Relaxed structures from a DFT study of these cases:
- tricarbonyl(trimethylenemethane)ruthenium adsorbed on a full inhibitor layer of 1-octanethiol (bound by OctSH → C8H17S* + ½ H2; 6.1 per nm²) on bare Cu(111)
- the reaction Ru(tmm)(CO)3 → Ru(tmm)(CO)2* + CO* (Ru(tmm)(CO)3 = tricarbonyl(trimethylenemethane)ruthenium) at a full inhibitor layer of 1-octanethiol (bound by OctSH → C8H17S* + ½ H2; 6.1 per nm²) on bare Cu(111)
- the reaction Ru(tmm)(CO)3 → Ru(CO)3* + tmm* (Ru(tmm)(CO)3 = tricarbonyl(trimethylenemethane)ruthenium) at a full inhibitor layer of 1-octanethiol (bound by OctSH → C8H17S* + ½ H2; 6.1 per nm²) on bare Cu(111)
- the reaction [C8H17S]* + Ru(tmm)(CO)3 → [C8H17S]Ru(tmm)(CO)2* + CO (Ru(tmm)(CO)3 = tricarbonyl(trimethylenemethane)ruthenium) at a full inhibitor layer of 1-octanethiol (bound by OctSH → C8H17S* + ½ H2; 6.1 per nm²) on bare Cu(111)
- tricarbonyl(trimethylenemethane)ruthenium adsorbed on a full inhibitor layer of 1-octanethiol (bound by OctSH → C8H17S* + ½ H2; 6.1 per nm²), less one molecule per cell, on bare Cu(111)
- the reaction Ru(tmm)(CO)3 → Ru(tmm)(CO)2* + CO* (Ru(tmm)(CO)3 = tricarbonyl(trimethylenemethane)ruthenium) at a full inhibitor layer of 1-octanethiol (bound by OctSH → C8H17S* + ½ H2; 6.1 per nm²), less one molecule per cell, on bare Cu(111)
- the reaction [C8H17S]* + Ru(tmm)(CO)3 → [C8H17S]Ru(tmm)(CO)2* + CO (Ru(tmm)(CO)3 = tricarbonyl(trimethylenemethane)ruthenium) at a full inhibitor layer of 1-octanethiol (bound by OctSH → C8H17S* + ½ H2; 6.1 per nm²), less one molecule per cell, on bare Cu(111)
- the reaction Ru(tmm)(CO)3 → Ru(CO)3* + tmm* (Ru(tmm)(CO)3 = tricarbonyl(trimethylenemethane)ruthenium) at a full inhibitor layer of 1-octanethiol (bound by OctSH → C8H17S* + ½ H2; 6.1 per nm²), less one molecule per cell, on bare Cu(111)

They can include metastable forms and reference structures, such as a clean host or a free molecule. Learned potentials proposed many of the starting structures, and made any amorphous part.

A slab (C71Cu108H142O3RuS8), relaxed in r2SCAN+rVV10 with the first 54 atoms held:
333
Lattice="13.0813 0 0 -6.5407 11.3288 0 0 0 35" pbc="T T F"
Cu 2.907 0 6
Cu 7.267 0 6
Cu 11.628 0 6
Cu 0.727 1.259 6
Cu 5.087 1.259 6
Cu 9.448 1.259 6
Cu -1.454 2.518 6
Cu 2.907 2.518 6
Cu 7.267 2.518 6
Cu 0.727 3.776 6
Cu 5.087 3.776 6
Cu 9.448 3.776 6
Cu -1.454 5.035 6
Cu 2.907 5.035 6
Cu 7.267 5.035 6
Cu -3.634 6.294 6
Cu 0.727 6.294 6
Cu 5.087 6.294 6
Cu -1.454 7.553 6
Cu 2.907 7.553 6
Cu 7.267 7.553 6
Cu -3.634 8.811 6
Cu 0.727 8.811 6
Cu 5.087 8.811 6
Cu -5.814 10.07 6
Cu -1.453 10.07 6
Cu 2.907 10.07 6
Cu 1.454 0 8.056
Cu 5.814 0 8.056
Cu 10.174 0 8.056
Cu -0.727 1.259 8.056
Cu 3.634 1.259 8.056
Cu 7.994 1.259 8.056
Cu 1.454 2.518 8.056
Cu 5.814 2.518 8.056
Cu 10.174 2.518 8.056
Cu -0.727 3.776 8.056
Cu 3.634 3.776 8.056
Cu 7.994 3.776 8.056
Cu -2.907 5.035 8.056
Cu 1.454 5.035 8.056
Cu 5.814 5.035 8.056
Cu -0.727 6.294 8.056
Cu 3.634 6.294 8.056
Cu 7.994 6.294 8.056
Cu -2.907 7.553 8.056
Cu 1.454 7.553 8.056
Cu 5.814 7.553 8.056
Cu -5.087 8.811 8.056
Cu -0.727 8.811 8.056
Cu 3.634 8.811 8.056
Cu -2.907 10.07 8.056
Cu 1.454 10.07 8.056
Cu 5.814 10.07 8.056
Cu 10.89 1.246 10.134
Cu 2.168 1.25 10.137
Cu 6.533 1.252 10.136
Cu -0.003 2.521 10.098
Cu 4.352 2.508 10.075
Cu 8.72 2.526 10.114
Cu 10.888 3.749 10.104
Cu 2.173 3.752 10.102
Cu 6.544 3.751 10.094
Cu -0.004 5.027 10.111
Cu 4.321 5.026 10.093
Cu 8.718 5.026 10.105
Cu -2.195 6.302 10.102
Cu 2.172 6.299 10.099
Cu 6.543 6.3 10.092
Cu -0.002 7.532 10.099
Cu 4.353 7.543 10.077
Cu 8.721 7.526 10.116
Cu -2.192 8.808 10.135
Cu 2.17 8.803 10.137
Cu 6.532 8.802 10.136
Cu -4.357 10.068 10.093
Cu 0.001 10.068 10.091
Cu 4.364 10.064 10.099
Cu -2.175 11.315 10.099
Cu 2.185 11.315 10.094
Cu 6.543 11.314 10.093
Cu 0.736 1.264 12.143
Cu 5.092 1.293 12.148
Cu 9.451 1.276 12.146
Cu 5.086 3.806 12.095
Cu -1.443 5.028 12.085
Cu 2.911 5.029 12.149
Cu 7.23 5.029 12.101
Cu 5.087 6.249 12.094
Cu -3.634 8.782 12.148
Cu 0.736 8.797 12.143
Cu -5.807 10.113 12.134
Cu -1.446 10.125 12.141
Cu 2.917 10.117 12.145
Cu -3.625 11.267 12.144
Cu 0.735 11.275 12.131
Cu 5.096 11.259 12.139
Cu -1.449 2.58 12.156
Cu 2.93 2.572 12.153
Cu 7.241 2.604 12.185
Cu 0.743 3.744 12.168
Cu 9.462 3.773 12.198
Cu -3.619 6.285 12.199
Cu 0.741 6.316 12.169
Cu -1.452 7.477 12.152
Cu 2.929 7.484 12.151
Cu 7.24 7.452 12.182
Cu 5.091 8.764 12.152
S 3.563 1.247 13.908
S 7.92 1.243 13.892
S 12.278 1.242 13.888
S -0.802 8.81 13.887
S 3.553 8.805 13.911
S 7.902 8.81 13.892
S 1.311 5.033 13.993
S 9.398 5.03 14.086
H -1.598 4.141 14.97
H 3.347 4.145 14.972
H -1.592 5.912 14.963
H 3.346 5.924 14.969
H 0.984 0.373 15.246
H 9.681 2.198 15.214
C -2.198 5.03 15.191
C 2.744 5.035 15.178
H -3.41 7.87 15.219
H 5.356 0.388 15.266
H 9.699 0.425 15.282
C 0.334 1.247 15.346
C 9.059 1.309 15.348
H 0.949 2.147 15.259
H 5.33 2.156 15.274
H 0.944 7.922 15.275
H 5.308 7.891 15.291
C -4.036 8.756 15.347
H -3.402 9.644 15.276
H 0.97 9.696 15.252
H 5.346 9.659 15.27
C 4.708 1.263 15.363
C 0.324 8.819 15.353
C 4.691 8.79 15.371
H 11.968 0.332 16.641
C -0.477 1.225 16.626
C 3.9 1.247 16.646
C 8.261 1.355 16.636
H -1.16 2.082 16.634
H 7.643 2.261 16.643
C -2.69 5.038 16.628
C 2.187 5.037 16.589
H 7.631 7.807 16.646
H -1.174 7.983 16.637
C -4.837 8.715 16.634
C -0.494 8.843 16.629
H -1.134 9.734 16.637
H 3.27 0.349 16.667
H 7.565 0.508 16.661
H 3.21 2.099 16.651
H 1.534 4.164 16.714
H 1.536 5.912 16.711
H 3.189 7.971 16.665
C 3.88 8.822 16.651
H 7.545 9.559 16.653
H 3.252 9.721 16.661
H 9.74 4.17 16.787
H -3.331 5.916 16.78
H -0.939 4.157 17.546
H -0.931 5.908 17.54
H 3.892 4.159 17.592
H 3.894 5.915 17.587
C -1.583 5.036 17.679
C 3.242 5.038 17.691
H 1.075 0.393 17.872
H 5.463 0.432 17.888
H 9.76 0.415 17.87
C 0.395 1.254 17.876
C 4.776 1.288 17.893
C 9.142 1.322 17.881
H 1.038 2.144 17.854
H 5.411 2.182 17.868
H 9.846 2.163 17.859
H -3.252 7.922 17.867
H 1.017 7.935 17.868
H 5.39 7.901 17.886
C -3.959 8.759 17.882
C 0.373 8.823 17.882
C 4.753 8.793 17.901
H 5.438 9.65 17.891
H -3.345 9.669 17.868
H 1.052 9.686 17.875
H 1.912 4.171 19.133
C -2.164 5.043 19.087
C 2.576 5.043 19.06
H 1.913 5.917 19.128
H 3.31 0.392 19.188
H 12.013 0.368 19.182
H 7.621 0.531 19.178
C -0.421 1.255 19.161
C 3.961 1.276 19.179
C 8.331 1.369 19.17
H -1.1 2.117 19.159
H 3.286 2.141 19.188
H 7.718 2.28 19.179
H 10.259 4.172 19.207
H -2.817 5.92 19.2
H 7.697 7.805 19.182
H 3.263 7.946 19.201
H -1.125 7.968 19.168
C -4.774 8.717 19.169
C -0.447 8.831 19.165
C 3.935 8.813 19.186
H -5.486 9.553 19.171
H -1.096 9.717 19.178
H 3.281 9.695 19.186
H -0.479 4.167 20.109
H -0.476 5.919 20.105
H 4.176 4.169 20.215
C -1.132 5.044 20.206
H 4.176 5.924 20.21
C 3.519 5.047 20.256
H 1.117 0.424 20.414
H 5.482 0.412 20.43
H 9.82 0.426 20.406
C 0.437 1.287 20.416
C 4.816 1.284 20.438
C 9.179 1.317 20.433
H 1.086 2.173 20.391
H 5.477 2.16 20.429
H 1.059 7.925 20.405
H 5.453 7.946 20.444
C -3.929 8.779 20.434
C 0.409 8.81 20.423
C 4.788 8.819 20.446
H -3.289 9.67 20.402
H 1.087 9.674 20.414
H 5.45 9.694 20.433
H 9.863 2.175 20.453
H -3.243 7.922 20.46
H 2.075 4.177 21.587
C -1.778 5.049 21.584
C 2.741 5.051 21.565
H 2.075 5.923 21.581
H 3.323 0.412 21.717
H 7.662 0.442 21.677
H 12.062 0.407 21.733
C -0.367 1.29 21.708
C 3.997 1.278 21.721
C 8.349 1.298 21.71
H -1.041 2.156 21.72
H 3.345 2.16 21.743
H 7.713 2.191 21.747
H 10.644 4.176 21.679
H -2.439 5.922 21.673
H -1.068 7.947 21.733
C -4.76 8.805 21.71
C -0.397 8.816 21.713
C 3.968 8.829 21.729
H -5.449 9.66 21.671
H -1.053 9.696 21.73
H 3.289 9.692 21.718
H 3.32 7.944 21.756
H 7.686 7.912 21.753
H -0.125 4.18 22.647
H -0.126 5.929 22.64
C -0.78 5.054 22.732
H 4.253 4.179 22.823
C 3.592 5.055 22.828
H 4.25 5.933 22.818
H 5.51 0.368 22.941
H 9.882 0.375 22.898
H 1.194 0.452 22.916
H 1.153 2.195 22.926
O 8.158 5.048 22.897
H 1.125 7.928 22.941
H -3.229 9.738 22.892
H 1.159 9.671 22.915
H 5.474 9.756 22.944
C 4.852 1.243 22.981
C 9.184 1.217 22.981
C 0.51 1.307 22.952
H 5.522 2.111 22.988
H 5.498 8.013 22.999
C 0.478 8.814 22.959
C -3.927 8.897 22.981
C 4.822 8.876 22.988
H 9.812 2.113 23.063
H -3.298 8.002 23.07
C 8.115 5.054 24.041
H 2.087 4.177 24.121
C -1.46 5.06 24.091
C 2.735 5.058 24.088
H 2.084 5.936 24.114
H 7.696 0.179 24.17
C 8.341 1.058 24.239
H -2.098 4.179 24.208
H -2.1 5.94 24.2
C -4.771 9.064 24.237
H -5.418 9.942 24.16
H 3.364 0.346 24.282
H 12.17 0.392 24.317
C 4.034 1.209 24.265
C -0.279 1.283 24.254
H -0.935 2.153 24.333
H -0.965 7.975 24.346
C -0.311 8.847 24.259
C 4.004 8.91 24.272
H -0.947 9.736 24.314
H 3.327 9.768 24.285
H 7.694 1.926 24.392
H 3.414 2.105 24.362
H 3.392 8.009 24.374
H 7.666 8.196 24.397
H -0.741 5.064 24.914
H 5.51 3.821 25.019
H 3.336 5.063 25
H 5.509 6.297 25.009
H 8.965 0.945 25.127
H 4.675 1.149 25.147
H 0.382 1.284 25.124
H 0.349 8.855 25.129
H -4.148 9.186 25.125
H 4.645 8.98 25.153
Ru 7.915 5.064 25.944
C 6.025 3.856 25.972
C 6.024 6.27 25.962
C 9.164 3.679 26.367
C 9.166 6.452 26.353
H 6.121 2.913 26.496
H 6.118 7.218 26.478
O -3.161 7.263 26.639
O 9.919 2.871 26.662
C 5.989 5.067 26.733
C 6.819 5.072 27.898
H 6.927 4.156 28.465
H 6.926 5.994 28.457

A slab (C71Cu108H142O3RuS8), relaxed in r2SCAN+rVV10 with the first 54 atoms held:
333
Lattice="13.0813 0 0 -6.5407 11.3288 0 0 0 35" pbc="T T F"
Cu 2.907 0 6
Cu 7.267 0 6
Cu 11.628 0 6
Cu 0.727 1.259 6
Cu 5.087 1.259 6
Cu 9.448 1.259 6
Cu -1.454 2.518 6
Cu 2.907 2.518 6
Cu 7.267 2.518 6
Cu 0.727 3.776 6
Cu 5.087 3.776 6
Cu 9.448 3.776 6
Cu -1.454 5.035 6
Cu 2.907 5.035 6
Cu 7.267 5.035 6
Cu -3.634 6.294 6
Cu 0.727 6.294 6
Cu 5.087 6.294 6
Cu -1.454 7.553 6
Cu 2.907 7.553 6
Cu 7.267 7.553 6
Cu -3.634 8.811 6
Cu 0.727 8.811 6
Cu 5.087 8.811 6
Cu -5.814 10.07 6
Cu -1.453 10.07 6
Cu 2.907 10.07 6
Cu 1.454 0 8.056
Cu 5.814 0 8.056
Cu 10.174 0 8.056
Cu -0.727 1.259 8.056
Cu 3.634 1.259 8.056
Cu 7.994 1.259 8.056
Cu 1.454 2.518 8.056
Cu 5.814 2.518 8.056
Cu 10.174 2.518 8.056
Cu -0.727 3.776 8.056
Cu 3.634 3.776 8.056
Cu 7.994 3.776 8.056
Cu -2.907 5.035 8.056
Cu 1.454 5.035 8.056
Cu 5.814 5.035 8.056
Cu -0.727 6.294 8.056
Cu 3.634 6.294 8.056
Cu 7.994 6.294 8.056
Cu -2.907 7.553 8.056
Cu 1.454 7.553 8.056
Cu 5.814 7.553 8.056
Cu -5.087 8.811 8.056
Cu -0.727 8.811 8.056
Cu 3.634 8.811 8.056
Cu -2.907 10.07 8.056
Cu 1.454 10.07 8.056
Cu 5.814 10.07 8.056
Cu 2.166 1.247 10.138
Cu 6.53 1.248 10.141
Cu 10.889 1.242 10.134
Cu -0.005 2.517 10.1
Cu 4.35 2.505 10.076
Cu 8.717 2.521 10.114
Cu 2.171 3.749 10.101
Cu 6.542 3.748 10.096
Cu 10.885 3.745 10.106
Cu -0.006 5.024 10.109
Cu 4.32 5.023 10.094
Cu 8.714 5.023 10.105
Cu -2.199 6.299 10.104
Cu 2.169 6.296 10.099
Cu 6.541 6.297 10.094
Cu -0.004 7.528 10.1
Cu 4.351 7.54 10.078
Cu 8.719 7.523 10.116
Cu -2.192 8.805 10.134
Cu 2.168 8.8 10.136
Cu 6.531 8.8 10.139
Cu -4.359 10.065 10.094
Cu 0 10.065 10.092
Cu 4.362 10.061 10.1
Cu -2.178 11.313 10.102
Cu 2.183 11.312 10.095
Cu 6.543 11.311 10.095
Cu 0.734 1.26 12.145
Cu 9.452 1.273 12.145
Cu 5.084 3.803 12.097
Cu -1.444 5.024 12.082
Cu 2.911 5.026 12.149
Cu 7.227 5.025 12.104
Cu 5.085 6.247 12.097
Cu -3.631 8.778 12.144
Cu 0.736 8.793 12.142
Cu -5.808 10.109 12.138
Cu -1.447 10.121 12.143
Cu 2.916 10.113 12.144
Cu -3.626 11.263 12.147
Cu 0.732 11.269 12.136
Cu 5.095 11.254 12.14
Cu 5.087 1.29 12.156
Cu -1.452 2.577 12.158
Cu 2.926 2.57 12.152
Cu 7.238 2.599 12.187
Cu 0.74 3.741 12.168
Cu 9.458 3.769 12.198
Cu -3.622 6.279 12.2
Cu 0.74 6.311 12.17
Cu -1.454 7.471 12.155
Cu 2.927 7.48 12.152
Cu 7.238 7.451 12.185
Cu 5.087 8.762 12.154
S 3.546 1.247 13.913
S 7.926 1.231 13.89
S 12.277 1.237 13.89
S -0.795 8.798 13.887
S 3.544 8.792 13.913
S 7.922 8.806 13.89
S 1.304 5.023 13.992
S 9.367 5.022 14.086
H -1.625 4.128 14.957
H 3.341 4.133 14.966
H -1.629 5.899 14.979
H 3.328 5.911 14.99
H 0.995 0.394 15.247
C -2.229 5.01 15.192
C 2.732 5.015 15.183
H -3.423 7.829 15.226
H 5.358 0.402 15.257
H 9.705 0.385 15.265
H 0.912 2.165 15.285
H 5.295 2.169 15.293
H 9.665 2.159 15.254
H 0.916 7.838 15.266
H 5.286 7.813 15.264
C -4.02 8.737 15.345
H -3.357 9.602 15.265
H 1.012 9.609 15.252
H 5.377 9.578 15.263
C 0.321 1.248 15.356
C 4.691 1.261 15.368
C 9.054 1.259 15.355
C 4.697 8.728 15.36
C 0.332 8.759 15.351
H 11.987 0.266 16.638
H 7.583 0.378 16.646
C -0.494 1.185 16.632
C 8.247 1.252 16.639
H 11.87 2.014 16.645
C -2.723 4.991 16.628
C 2.167 4.991 16.59
H 7.602 7.859 16.645
H -1.2 7.984 16.634
C -4.819 8.734 16.634
C -0.479 8.81 16.63
C 3.897 8.77 16.647
H -1.075 9.731 16.649
H 3.279 0.293 16.66
C 3.884 1.208 16.65
H 3.17 2.04 16.665
H 7.595 2.134 16.658
H 1.523 4.109 16.7
H 1.505 5.856 16.721
H 3.179 7.942 16.657
H -5.474 9.614 16.657
H 3.296 9.688 16.669
H 9.721 4.109 16.774
H -3.379 5.855 16.79
H -0.961 4.126 17.538
H 3.87 4.115 17.596
H -0.98 5.877 17.552
H 3.86 5.871 17.609
C -1.618 4.993 17.68
C 3.214 4.989 17.699
H 1.093 0.411 17.873
H 5.47 0.428 17.887
H 9.783 0.36 17.866
C 0.372 1.239 17.886
C 9.121 1.235 17.889
C 4.755 1.26 17.901
H 9.784 2.109 17.886
H 0.972 2.158 17.876
H 5.36 2.175 17.89
H -3.282 7.848 17.863
H 0.988 7.815 17.855
H 5.379 7.788 17.869
C -3.938 8.727 17.88
C 0.391 8.736 17.879
C 4.774 8.703 17.892
H 5.49 9.535 17.884
H -3.27 9.598 17.865
H 1.115 9.561 17.875
H 1.878 4.099 19.124
C -2.202 4.977 19.087
C 2.538 4.976 19.064
H 1.87 5.845 19.136
H 3.318 0.298 19.181
H 7.648 0.339 19.174
H 12.033 0.267 19.178
C -0.445 1.185 19.169
C 3.937 1.205 19.184
C 8.303 1.221 19.174
H 3.231 2.045 19.201
H 11.916 2.013 19.175
H 7.632 2.09 19.185
H 10.232 4.096 19.195
H -2.866 5.844 19.208
H 3.255 7.904 19.189
H 7.656 7.865 19.172
H -1.146 7.951 19.163
C -4.751 8.731 19.167
C 3.961 8.744 19.179
C -0.422 8.776 19.165
H -5.403 9.615 19.178
H -1.021 9.696 19.189
H 3.342 9.651 19.187
H -0.513 4.106 20.104
H -0.523 5.858 20.113
H 4.133 4.096 20.221
C -1.173 4.978 20.207
H 4.129 5.852 20.23
C 3.474 4.972 20.265
H 1.13 0.416 20.416
H 5.485 0.384 20.431
H 9.842 0.37 20.416
C 0.408 1.243 20.427
C 4.786 1.229 20.447
C 9.146 1.219 20.442
H 1.012 2.161 20.415
H -3.277 7.819 20.445
H 1.035 7.778 20.393
H 5.441 7.806 20.431
C -3.905 8.719 20.433
C 0.435 8.698 20.42
C 4.814 8.707 20.439
H 1.159 9.522 20.419
H -3.209 9.567 20.416
H 5.514 9.552 20.429
H 5.414 2.13 20.45
H 9.775 2.118 20.465
H 2.027 4.09 21.584
C -1.82 4.967 21.584
C 2.691 4.964 21.571
H 2.023 5.835 21.592
H 3.323 0.289 21.712
H 7.682 0.251 21.68
H 12.072 0.277 21.726
C 8.313 1.149 21.714
C -0.399 1.19 21.716
C 3.965 1.18 21.727
H -1.113 2.024 21.738
H 7.621 1.999 21.746
H 10.603 4.092 21.67
H -2.481 5.839 21.682
H -1.085 7.902 21.723
H 3.309 7.89 21.743
H 7.653 7.925 21.731
C -0.37 8.734 21.711
C 3.996 8.745 21.721
C -4.737 8.776 21.707
H -0.978 9.648 21.735
H 3.356 9.637 21.715
H -5.369 9.673 21.682
H 3.28 2.037 21.757
H -0.166 4.088 22.635
H -0.169 5.837 22.648
C -0.821 4.961 22.731
H 4.199 4.083 22.826
C 3.539 4.96 22.836
H 4.197 5.838 22.832
H 5.502 0.307 22.945
H 9.889 0.321 22.917
H 1.19 0.404 22.924
O 8.11 4.971 22.891
H 1.108 7.762 22.929
H 1.223 9.501 22.927
H -3.161 9.593 22.917
H 5.54 9.599 22.942
C 9.144 1.122 22.99
C 0.471 1.23 22.965
C 4.816 1.161 22.989
H 5.459 2.05 23.004
H 1.078 2.143 22.95
H 5.486 7.856 22.99
C 0.503 8.676 22.957
C 4.849 8.75 22.982
C -3.905 8.79 22.982
H 9.72 2.054 23.069
H -3.328 7.859 23.052
C 8.069 4.963 24.035
H 2.031 4.076 24.121
C -1.498 4.95 24.092
C 2.682 4.955 24.096
H 2.033 5.835 24.13
H 7.698 0.018 24.171
C 8.303 0.925 24.244
H -2.136 4.069 24.2
H -2.135 5.829 24.216
C -4.745 8.972 24.239
H -5.352 9.88 24.177
H 3.349 0.212 24.276
H 12.168 0.242 24.315
C 3.996 1.093 24.27
C -0.323 1.161 24.261
H -1.02 1.999 24.341
H -0.985 7.887 24.325
C -0.289 8.727 24.256
C 4.03 8.814 24.263
H -0.881 9.645 24.321
H 3.388 9.7 24.275
H 7.617 1.764 24.394
H 3.353 1.971 24.375
H 3.381 7.94 24.362
H 7.651 8.132 24.38
H -0.776 4.942 24.912
H 5.464 3.715 24.998
H 3.283 4.949 25.008
H 5.462 6.19 25.013
H 8.926 0.84 25.135
H 0.331 1.188 25.135
H 0.366 8.691 25.128
H 4.67 8.858 25.147
H -4.122 9.049 25.131
H 4.636 1.04 25.153
Ru 7.866 4.949 25.938
C 5.978 3.741 25.952
C 5.976 6.154 25.966
C 9.119 3.565 26.348
C 9.112 6.334 26.367
H 6.075 2.793 26.466
H 6.07 7.096 26.492
O 9.874 2.757 26.642
C 5.941 4.943 26.725
O -3.217 7.14 26.673
C 6.771 4.936 27.89
H 6.879 4.014 28.446
H 6.877 5.852 28.458
